Relaxed surfaces of Cs5SiAs2Bi (Pnma)

Miller indices refer to the conventional cell with roughly a = 14.8 Å, b = 6.2 Å, c = 16.4 Å. A slab's termination, or an adsorbate's site, needn't be the most stable one. Unless it was free, the lattice is the bulk crystal's, which may come from another functional.

A (100) slab (8 As, 4 Bi, 20 Cs and 4 Si atoms), relaxed in r2SCAN:
36
Lattice="6.2296 0 0 0 16.2175 0 0 0 29.6759" pbc="T T F"
Cs 1.557 15.476 8.231
Cs 1.557 10.735 8.43
As 1.557 6.848 8.968
Cs 1.557 3.089 9.319
Bi 4.672 13.17 9.269
Cs 4.672 8.862 9.691
As 4.672 1.155 10.16
Cs 4.672 4.972 10.228
Si 4.672 15.244 10.977
Si 1.557 7.202 11.198
Cs 1.557 13.005 11.758
As 1.557 9.328 12.047
Cs 1.557 0.719 12.781
Bi 1.557 5.107 12.846
Cs 4.672 11.172 12.934
As 4.672 14.858 13.23
Cs 4.672 2.608 13.809
Cs 4.672 7.392 13.882
Cs 1.557 8.826 15.794
Cs 1.557 13.61 15.867
As 1.557 1.359 16.446
Cs 1.557 5.045 16.742
Bi 4.672 11.111 16.83
Cs 4.672 15.498 16.895
As 4.672 6.889 17.629
Cs 4.672 3.212 17.918
Si 4.672 9.016 18.478
Si 1.557 0.973 18.699
Cs 1.557 11.245 19.448
As 1.557 15.062 19.516
Cs 1.557 7.355 19.985
Bi 1.557 3.048 20.407
Cs 4.672 13.129 20.356
As 4.672 9.369 20.708
Cs 4.672 5.482 21.246
Cs 4.672 0.741 21.445

A (001) slab (8 As, 4 Bi, 20 Cs and 4 Si atoms), relaxed in r2SCAN:
36
Lattice="6.2296 0 0 0 14.9005 0 0 0 30.9919" pbc="T T F"
Cs 1.557 4.144 7.742
Cs 4.672 13.025 8.223
Bi 4.672 1.9 8.546
Cs 1.557 8.005 9.33
As 4.672 5.949 9.969
As 1.557 11.893 10.159
Si 4.672 3.701 10.453
Cs 1.557 0.942 10.681
Cs 4.672 9.571 10.851
Cs 4.672 14.063 12.055
Cs 1.557 5.251 12.168
Si 1.557 11.214 12.347
As 4.672 3.019 12.641
As 1.557 8.994 12.908
Cs 4.672 6.658 13.909
Bi 1.557 13.036 14.288
Cs 1.557 2.008 14.439
Cs 4.672 10.702 14.746
Cs 4.672 3.252 16.246
Cs 1.557 9.458 16.553
Bi 1.557 5.586 16.704
Cs 4.672 14.109 17.083
As 1.557 1.544 18.084
As 4.672 10.47 18.351
Si 1.557 3.764 18.644
Cs 1.557 12.701 18.823
Cs 4.672 6.613 18.937
Cs 4.672 2.121 20.141
Cs 1.557 8.392 20.311
Si 4.672 11.152 20.539
As 1.557 4.443 20.833
As 4.672 13.399 21.023
Cs 1.557 0.555 21.662
Bi 4.672 9.35 22.446
Cs 4.672 5.575 22.769
Cs 1.557 11.594 23.25

A (011) slab (16 As, 8 Bi, 40 Cs and 8 Si atoms), relaxed in r2SCAN with the first 28 atoms held:
72
Lattice="14.9005 0 0 0 17.3728 0 0 0 28.5863" pbc="T T F"
As 1.559 0.349 12.33
As 5.892 9.036 12.33
Si 3.796 0.772 12.492
Si 3.654 9.459 12.492
Cs 12.81 0.989 12.576
Cs 9.541 9.675 12.576
Cs 8.363 2.292 13.076
Cs 13.988 10.978 13.076
As 4.529 2.784 13.265
As 2.922 11.47 13.265
Cs 0.802 3.995 13.731
Cs 6.648 12.682 13.731
Cs 11.683 4.711 14.005
Cs 10.668 13.397 14.005
Cs 4.232 6.209 14.581
Cs 3.218 14.896 14.581
Cs 8.253 6.925 14.856
Cs 14.098 15.611 14.856
As 11.979 8.136 15.321
As 10.372 16.823 15.321
Cs 0.913 8.629 15.51
Cs 6.538 17.315 15.51
Cs 2.091 1.245 16.011
Cs 5.359 9.931 16.011
Si 11.104 1.462 16.094
Si 11.247 10.148 16.094
As 13.342 1.885 16.256
As 9.009 10.571 16.256
Cs 12.053 6.538 8.244
Cs 10.297 15.225 8.244
Cs 13.702 0.666 8.956
Cs 8.649 9.352 8.956
Cs 6.86 2.157 9.597
Cs 0.59 10.844 9.597
As 10.333 1.371 9.695
As 12.018 10.057 9.695
Si 11.051 3.463 10.208
Si 11.3 12.149 10.208
Cs 1.983 3.418 10.292
Cs 5.467 12.104 10.292
As 13.283 3.956 10.466
As 9.068 12.642 10.466
Bi 9.266 5.4 10.698
Cs 5.334 6.048 10.7
Bi 13.084 14.086 10.698
Cs 2.116 14.735 10.7
Bi 1.861 7.649 11.73
Bi 5.589 16.335 11.73
Cs 12.934 7.419 11.83
Cs 9.416 16.106 11.83
Cs 5.484 3.501 16.757
Cs 1.966 12.187 16.757
Bi 9.311 3.271 16.856
Bi 13.04 11.958 16.856
Cs 12.785 4.872 17.886
Bi 1.816 5.521 17.888
Cs 9.566 13.558 17.886
Bi 5.634 14.207 17.888
As 5.833 6.965 18.12
As 1.618 15.651 18.12
Cs 9.433 7.502 18.295
Cs 12.917 16.189 18.295
Si 3.6 7.457 18.379
Si 3.85 16.144 18.379
As 4.568 0.863 18.892
As 2.882 9.549 18.892
Cs 8.041 0.077 18.99
Cs 14.31 8.763 18.99
Cs 1.199 1.568 19.63
Cs 6.252 10.254 19.63
Cs 4.603 4.382 20.342
Cs 2.847 13.068 20.342

A (102) slab (16 As, 8 Bi, 40 Cs and 8 Si atoms), relaxed in r2SCAN:
72
Lattice="6.2296 0 0 0 33.9279 0 0 0 30.7712" pbc="T T F"
Cs 4.672 3.752 8.083
Cs 4.672 33.533 8.519
As 4.672 17.651 8.724
Cs 1.557 15.498 8.753
As 1.557 1.979 9.376
Cs 4.672 21.196 9.73
Cs 4.672 11.168 9.922
Bi 4.672 6.966 10.119
Cs 4.672 25.092 10.218
Cs 4.672 29.442 10.25
Cs 1.557 19.26 10.301
As 1.557 31.985 10.293
Si 1.557 0.265 10.889
Cs 1.557 8.988 10.929
Si 4.672 17.126 10.907
As 1.557 22.815 11.291
Cs 1.557 4.997 11.609
Bi 4.672 14.523 11.624
Bi 1.557 27.095 11.79
Cs 4.672 2.811 11.959
As 4.672 18.742 12.538
Si 4.672 7.592 12.686
Si 1.557 24.597 12.725
Cs 4.672 32.625 12.718
Cs 1.557 16.326 13.128
As 4.672 9.807 13.278
Bi 1.557 0.902 13.496
Cs 1.557 12.309 13.558
Cs 4.672 22.342 13.595
Cs 1.557 30.603 13.687
As 4.672 5.963 14.266
Cs 4.672 26.862 14.303
Cs 1.557 20.27 14.4
Cs 1.557 8.281 15.013
As 1.557 24.247 14.984
Cs 1.557 4.294 15.402
Cs 4.672 16.546 15.369
Cs 4.672 12.558 15.758
As 4.672 30.52 15.787
Cs 4.672 0.569 16.371
As 1.557 14.877 16.505
Cs 1.557 27.905 16.468
Cs 4.672 24.165 17.084
Cs 4.672 8.531 17.213
Cs 1.557 32.426 17.176
Bi 4.672 19.938 17.275
As 1.557 11.033 17.493
Cs 4.672 4.513 17.644
Si 4.672 30.171 18.046
Si 1.557 13.248 18.085
Cs 1.557 22.143 18.054
As 1.557 2.098 18.234
Cs 1.557 18.029 18.812
Bi 4.672 27.673 18.982
Bi 1.557 6.317 19.148
Cs 4.672 15.842 19.163
As 4.672 31.953 19.48
Cs 4.672 11.852 19.842
Si 1.557 3.714 19.864
Si 4.672 20.574 19.882
Cs 4.672 1.58 20.47
As 4.672 22.783 20.479
Cs 1.557 25.326 20.521
Cs 1.557 29.676 20.553
Bi 1.557 13.874 20.653
Cs 1.557 9.672 20.849
Cs 1.557 33.572 21.041
As 4.672 18.861 21.395
As 1.557 3.189 22.047
Cs 4.672 5.342 22.018
Cs 1.557 21.235 22.252
Cs 1.557 17.087 22.689
